Relaxed structures: Cd(0001) on Mo2N(001) (anti-anatase structure)

The metal film is strained to fit the substrate, and the learned potential PET-MAD placed it. DFT then relaxed the substrate's upper half and the film's two nearest planes, with the rest of the film rigid.

The strained film alone (48 Cd atoms), relaxed in r2SCAN+rVV10:
48
Lattice="4.2477 4.2477 0 -8.4955 12.7432 0 0 0 32.4706" pbc="T T F"
Cd -0.207 2.255 18.235
Cd 1.916 4.382 18.247
Cd -0.912 5.079 18.252
Cd -3.752 5.781 18.287
Cd 1.209 7.201 18.257
Cd -1.625 7.9 18.282
Cd -4.45 8.615 18.313
Cd -2.349 10.738 18.302
Cd -5.19 11.451 18.301
Cd -7.998 12.16 18.256
Cd -3.059 13.545 18.268
Cd -5.875 14.292 18.331
Cd 0.946 1.085 21.087
Cd 3.064 3.213 21.076
Cd 0.23 3.916 21.091
Cd -2.596 4.62 21.067
Cd 2.359 6.04 21.08
Cd -0.472 6.741 21.081
Cd -3.304 7.443 21.089
Cd -1.173 9.568 21.088
Cd -4.016 10.271 21.101
Cd -6.847 10.996 21.097
Cd -1.89 12.395 21.072
Cd -4.717 13.117 21.1
Cd -0.219 2.254 23.833
Cd 1.905 4.378 23.833
Cd -0.927 5.086 23.833
Cd -3.759 5.794 23.833
Cd 1.197 7.209 23.833
Cd -1.635 7.917 23.833
Cd -4.467 8.625 23.833
Cd -2.343 10.749 23.833
Cd -5.175 11.457 23.833
Cd -8.006 12.165 23.833
Cd -3.051 13.581 23.833
Cd -5.882 14.289 23.833
Cd 0.961 1.074 26.618
Cd 3.085 3.198 26.618
Cd 0.253 3.906 26.618
Cd -2.579 4.614 26.618
Cd 2.377 6.03 26.618
Cd -0.455 6.738 26.618
Cd -3.287 7.445 26.618
Cd -1.163 9.569 26.618
Cd -3.995 10.277 26.618
Cd -6.826 10.985 26.618
Cd -1.871 12.401 26.618
Cd -4.703 13.109 26.618

The substrate's slab alone (60 Mo and 30 N atoms), relaxed in r2SCAN+rVV10:
90
Lattice="4.2477 4.2477 0 -8.4955 12.7432 0 0 0 32.4706" pbc="T T F"
N -0.001 2.123 5.5
N -0.001 6.371 5.5
N -4.248 10.618 5.5
N -0.001 10.618 5.5
N -4.248 14.866 5.5
Mo 0.012 4.249 5.77
Mo -4.236 8.496 5.77
Mo 0.012 8.496 5.77
Mo -8.483 12.744 5.77
Mo -4.236 12.744 5.77
Mo 2.123 2.125 5.861
Mo -2.124 6.373 5.861
Mo 2.124 6.373 5.861
Mo -6.372 10.621 5.861
Mo -2.124 10.621 5.861
Mo -2.12 4.246 7.546
Mo 2.127 4.246 7.546
Mo -2.121 8.494 7.546
Mo -6.368 12.741 7.546
Mo -2.12 12.741 7.546
Mo -0.007 2.123 7.66
Mo -0.006 6.371 7.66
Mo -4.254 10.619 7.66
Mo -0.006 10.619 7.66
Mo -4.254 14.867 7.66
N -0.001 4.247 7.765
N 4.247 4.247 7.765
N -4.248 8.495 7.765
N -0.001 8.495 7.765
N -4.248 12.742 7.765
Mo 2.124 2.124 9.612
Mo -2.124 6.372 9.612
Mo 2.124 6.372 9.612
Mo -6.372 10.619 9.612
Mo -2.124 10.619 9.612
N -2.124 4.248 9.722
N 2.124 4.248 9.722
N -2.124 8.495 9.722
N -6.372 12.743 9.722
N -2.124 12.743 9.722
Mo 0 0 9.832
Mo 0 4.248 9.832
Mo -4.248 8.495 9.832
Mo 0 8.495 9.832
Mo -4.248 12.743 9.832
Mo -0.001 2.125 11.482
Mo -0.001 6.372 11.482
Mo -4.249 10.62 11.482
Mo -0.001 10.62 11.482
Mo -4.249 14.867 11.482
N 2.123 2.123 11.722
N -2.125 6.371 11.722
N 2.123 6.371 11.722
N -6.373 10.619 11.722
N -2.125 10.619 11.722
Mo -2.127 4.247 11.784
Mo 2.121 4.247 11.784
Mo -2.126 8.495 11.784
Mo -6.373 12.743 11.784
Mo -2.127 12.743 11.784
N 0 2.123 13.587
N -4.248 6.371 13.587
N 0 6.371 13.587
N -4.248 10.619 13.587
N -4.248 14.867 13.587
Mo -0.001 4.247 13.724
Mo 4.247 4.248 13.724
Mo -4.248 8.495 13.724
Mo -0.001 8.495 13.724
Mo -4.249 12.743 13.724
Mo 2.123 2.123 13.86
Mo -2.125 6.371 13.86
Mo 2.123 6.372 13.86
Mo -6.372 10.619 13.86
Mo -2.125 10.619 13.859
Mo -2.125 4.246 15.52
Mo 2.123 4.247 15.52
Mo -2.124 8.495 15.52
Mo -6.372 12.742 15.52
Mo -2.125 12.741 15.52
Mo -0.003 2.124 15.601
Mo -0.005 6.371 15.601
Mo -4.247 10.62 15.601
Mo -0.006 10.619 15.601
Mo -4.251 14.867 15.601
N 0 0 15.883
N 0 4.248 15.883
N -4.248 8.495 15.883
N 0.001 8.495 15.883
N -4.248 12.744 15.883

The strained film alone (48 Cd atoms), relaxed in r2SCAN+rVV10:
48
Lattice="4.2477 4.2477 0 -8.4955 12.7432 0 0 0 32.4706" pbc="T T F"
Cd -0.606 1.737 18.073
Cd 1.517 3.861 18.073
Cd -1.314 4.569 18.073
Cd 0.809 6.693 18.073
Cd -2.022 7.401 18.073
Cd -4.854 8.108 18.073
Cd 0.102 9.524 18.073
Cd -2.73 10.232 18.073
Cd -5.562 10.94 18.073
Cd -3.438 13.064 18.073
Cd -6.27 13.772 18.073
Cd -4.146 15.896 18.073
Cd 0.549 0.584 20.905
Cd 2.673 2.708 20.905
Cd -0.159 3.416 20.905
Cd 1.965 5.539 20.905
Cd -0.867 6.247 20.905
Cd -3.699 6.955 20.905
Cd 1.257 8.371 20.905
Cd -1.575 9.079 20.905
Cd -4.407 9.787 20.905
Cd -2.283 11.911 20.905
Cd -5.115 12.619 20.905
Cd -2.991 14.743 20.905
Cd -0.616 1.745 23.674
Cd 1.508 3.869 23.674
Cd -1.324 4.577 23.674
Cd 0.8 6.7 23.674
Cd -2.032 7.408 23.674
Cd -4.863 8.116 23.674
Cd 0.092 9.532 23.674
Cd -2.74 10.24 23.674
Cd -5.571 10.948 23.674
Cd -3.448 13.072 23.674
Cd -6.279 13.78 23.674
Cd -4.155 15.904 23.674
Cd 0.564 0.565 26.46
Cd 2.688 2.689 26.46
Cd -0.144 3.397 26.46
Cd 1.98 5.521 26.46
Cd -0.852 6.229 26.46
Cd -3.683 6.936 26.46
Cd 1.272 8.352 26.46
Cd -1.56 9.06 26.46
Cd -4.391 9.768 26.46
Cd -2.268 11.892 26.46
Cd -5.099 12.6 26.46
Cd -2.976 14.724 26.46
